Relaxed surfaces of CaPtCu4 (Cmmm)

Miller indices refer to the conventional cell with roughly a = 5.1 Å, b = 9.0 Å, c = 4.1 Å. A slab's termination, or an adsorbate's site, needn't be the most stable one. Unless it was free, the lattice is the bulk crystal's, which may come from another functional.

A (001) slab (3 Ca, 12 Cu and 3 Pt atoms), relaxed in RPBE with the first 9 atoms held:
18
Lattice="5.0781 0 0 2.539 4.6799 0 0 0 25.3416" pbc="T T F"
Cu 2.539 1.748 6.238
Cu 5.078 2.931 6.238
Ca 0 0 6.518
Pt 2.539 0 8.269
Cu 1.27 2.34 8.329
Cu 3.809 2.34 8.329
Ca 0 0 10.389
Cu 2.539 1.625 10.389
Cu 5.078 3.054 10.389
Pt 2.539 0 12.428
Cu 1.27 2.34 12.452
Cu 3.809 2.34 12.452
Cu 2.539 1.632 14.502
Cu 5.078 3.047 14.502
Ca 0 0 14.684
Pt 2.539 0 16.477
Cu 1.27 2.34 16.566
Cu 3.809 2.34 16.566

A (001) slab (3 Ca, 12 Cu and 3 Pt atoms), relaxed in RPBE with the first 9 atoms held:
18
Lattice="5.0781 0 0 2.539 4.6799 0 0 0 25.3416" pbc="T T F"
Cu 1.27 2.34 6.265
Cu 3.809 2.34 6.265
Pt 2.539 0 6.359
Ca 0 0 8.153
Cu 2.539 1.64 8.331
Cu 5.078 3.04 8.331
Pt 2.539 0 10.389
Cu 1.27 2.34 10.389
Cu 3.809 2.34 10.389
Ca 0 0 12.344
Cu 2.539 1.606 12.459
Cu 5.078 3.074 12.459
Cu 1.27 2.34 14.504
Cu 3.809 2.34 14.504
Pt 2.539 0 14.57
Ca 0 0 16.292
Cu 2.539 1.751 16.598
Cu 5.078 2.929 16.598

A (001) slab with O added as an adsorbate (9 Ca, 36 Cu, 1 O and 9 Pt atoms), relaxed in RPBE with the first 27 atoms held:
55
Lattice="7.6171 4.6799 0 -7.6171 4.6799 0 0 0 25.3416" pbc="T T F"
Cu -3.809 2.34 6.265
Cu -1.27 2.34 6.265
Cu 1.27 2.34 6.265
Cu 3.809 2.34 6.265
Cu -1.27 7.02 6.265
Cu 1.27 7.02 6.265
Pt -5.078 4.68 6.359
Pt 0 4.68 6.359
Pt 5.078 4.68 6.359
Ca 0 0 8.153
Ca -2.539 4.68 8.153
Ca 2.539 4.68 8.153
Cu -2.539 1.64 8.331
Cu 2.539 1.64 8.331
Cu 0 3.04 8.331
Cu 0 6.319 8.331
Cu -2.539 7.72 8.331
Cu 2.539 7.72 8.331
Cu -3.809 2.34 10.389
Cu -1.27 2.34 10.389
Cu 1.27 2.34 10.389
Cu 3.809 2.34 10.389
Pt -5.078 4.68 10.389
Pt 0 4.68 10.389
Pt 5.078 4.68 10.389
Cu -1.27 7.02 10.389
Cu 1.27 7.02 10.389
Ca -7.609 4.681 12.341
Ca 2.533 4.679 12.339
Ca -2.54 4.68 12.398
Cu -2.525 1.599 12.462
Cu 2.552 1.6 12.451
Cu -0.016 3.08 12.456
Cu 0.017 6.283 12.466
Cu 2.52 7.75 12.458
Cu -2.545 7.769 12.455
Cu -1.253 2.33 14.529
Cu 1.279 2.353 14.47
Cu -3.801 7.014 14.499
Cu -1.284 6.997 14.507
Cu 1.257 7.038 14.536
Cu 3.799 7.02 14.463
Pt -5.096 4.687 14.562
Pt -0.025 4.677 14.584
Pt 5.113 4.675 14.579
Ca -7.599 4.688 16.293
Ca 2.548 4.726 16.289
Cu -2.554 1.654 16.574
Cu 2.526 1.807 16.575
Cu 0.144 2.965 16.577
Ca -2.601 4.608 16.607
Cu -0.022 6.425 16.588
Cu -2.557 7.615 16.591
Cu 2.493 7.637 16.639
O -3.497 2.882 17.649

A (001) slab with O added as an adsorbate (9 Ca, 36 Cu, 1 O and 9 Pt atoms), relaxed in RPBE with the first 27 atoms held:
55
Lattice="7.6171 4.6799 0 -7.6171 4.6799 0 0 0 25.3416" pbc="T T F"
Cu -3.809 2.34 6.265
Cu -1.27 2.34 6.265
Cu 1.27 2.34 6.265
Cu 3.809 2.34 6.265
Cu -1.27 7.02 6.265
Cu 1.27 7.02 6.265
Pt -5.078 4.68 6.359
Pt 0 4.68 6.359
Pt 5.078 4.68 6.359
Ca 0 0 8.153
Ca -2.539 4.68 8.153
Ca 2.539 4.68 8.153
Cu -2.539 1.64 8.331
Cu 2.539 1.64 8.331
Cu 0 3.04 8.331
Cu 0 6.319 8.331
Cu -2.539 7.72 8.331
Cu 2.539 7.72 8.331
Cu -3.809 2.34 10.389
Cu -1.27 2.34 10.389
Cu 1.27 2.34 10.389
Cu 3.809 2.34 10.389
Pt -5.078 4.68 10.389
Pt 0 4.68 10.389
Pt 5.078 4.68 10.389
Cu -1.27 7.02 10.389
Cu 1.27 7.02 10.389
Ca 0 0 12.334
Cu 0 3.083 12.449
Ca -2.531 4.686 12.421
Ca 2.531 4.673 12.421
Cu 0 6.277 12.449
Cu -2.553 1.595 12.453
Cu 2.53 1.592 12.462
Cu -2.53 7.768 12.462
Cu 2.553 7.765 12.453
Cu -3.809 2.34 14.505
Cu 1.23 2.334 14.491
Cu 3.809 2.34 14.479
Cu -1.298 2.383 14.49
Cu -1.23 7.026 14.491
Cu 1.298 6.976 14.49
Pt -5.098 4.661 14.574
Pt 0 4.68 14.575
Pt 5.098 4.699 14.574
Ca 0 0 16.259
Cu 2.294 1.677 16.571
Cu -2.546 1.862 16.592
Cu -0.095 3.005 16.576
Cu 0.095 6.354 16.576
Cu 2.546 7.498 16.592
Cu -2.294 7.683 16.571
Ca 2.778 4.429 16.701
Ca -2.778 4.93 16.701
O 3.809 2.34 17.554
